Relaxed structures: Al0.75Ga0.25N/Al0.25Ga0.75N on AlN(0001)

Each layer is strained to the substrate's lattice, and an alloy is one quasirandom cell.

A superlattice of the two layers (Al25Ga23N48), relaxed in r2SCAN:
96
Lattice="6.204 0 0 -3.102 5.3728 0 0 0 30.6876" pbc="T T T"
N 3.1 1.788 0.617
N -1.581 4.5 0.645
N 1.582 4.497 0.594
N 0.004 1.753 0.653
Al 4.647 0.894 1.236
Al 3.1 3.578 1.229
Al 1.559 0.898 1.258
Ga 0.005 3.586 1.26
N 4.652 0.93 3.13
N 3.135 3.564 3.12
N 1.553 0.893 3.159
N -0.031 3.566 3.195
Al 0 1.785 3.766
Al 3.103 1.795 3.755
Al -1.559 4.478 3.776
Ga 1.56 4.478 3.79
N 3.102 1.834 5.642
N -0.002 1.828 5.652
N -1.556 4.439 5.673
N 1.553 4.441 5.737
Ga 1.553 0.897 6.312
Ga 4.649 0.906 6.326
Al -0.008 3.58 6.315
Al 3.108 3.578 6.319
N -0.004 3.579 8.216
N 3.104 3.576 8.214
N 1.553 0.898 8.262
N 4.649 0.9 8.273
Al 0.001 1.794 8.842
Al -1.554 4.474 8.831
Al 1.553 4.471 8.829
Al 3.099 1.797 8.854
N 0.003 1.752 10.722
N 3.099 1.792 10.746
N -1.586 4.497 10.714
N 1.585 4.493 10.719
Al 4.654 0.896 11.341
Al 3.105 3.582 11.346
Al 1.55 0.893 11.352
Ga -0.003 3.581 11.354
N 4.656 0.933 13.231
N 3.137 3.565 13.234
N 1.548 0.892 13.255
N -0.034 3.562 13.291
Al 3.102 1.79 13.849
Al -0.001 1.784 13.877
Al -1.556 4.479 13.879
Ga 1.557 4.48 13.885
N 3.104 1.791 15.733
N -0.003 1.824 15.771
N -1.523 4.457 15.773
N 1.522 4.459 15.824
Ga 1.554 0.896 16.428
Ga 4.649 0.902 16.448
Al -0.005 3.578 16.425
Ga 3.106 3.574 16.449
N 0.033 3.6 18.318
N 1.588 0.916 18.377
N 4.618 0.879 18.404
N 3.072 3.559 18.408
Ga 0.001 1.798 19.009
Al 3.104 1.79 19.021
Ga -1.542 4.474 19.013
Al 1.545 4.474 18.998
N 3.102 1.787 20.913
N 1.546 4.477 20.896
N 0.001 1.793 20.952
N -1.546 4.478 20.961
Ga 1.553 0.9 21.621
Ga 4.652 0.891 21.607
Ga 0.008 3.583 21.621
Ga 3.095 3.581 21.597
N 3.099 3.585 23.546
N 1.516 0.914 23.58
N 4.689 0.912 23.568
N 0.002 3.544 23.573
Al -0.002 1.793 24.217
Ga 3.105 1.791 24.212
Ga -1.55 4.475 24.224
Ga 1.549 4.478 24.227
N -0.005 1.83 26.122
N 3.105 1.793 26.151
N -1.521 4.455 26.183
N 1.518 4.46 26.178
Ga 1.545 0.901 26.804
Ga 4.656 0.898 26.822
Al 0.002 3.576 26.804
Ga 3.098 3.581 26.832
N 0.036 3.598 28.703
N 1.586 0.919 28.751
N 4.619 0.879 28.781
N 3.068 3.559 28.787
Ga 0.002 1.794 29.395
Al 3.103 1.79 29.401
Ga -1.545 4.478 29.387
Al 1.548 4.476 29.383
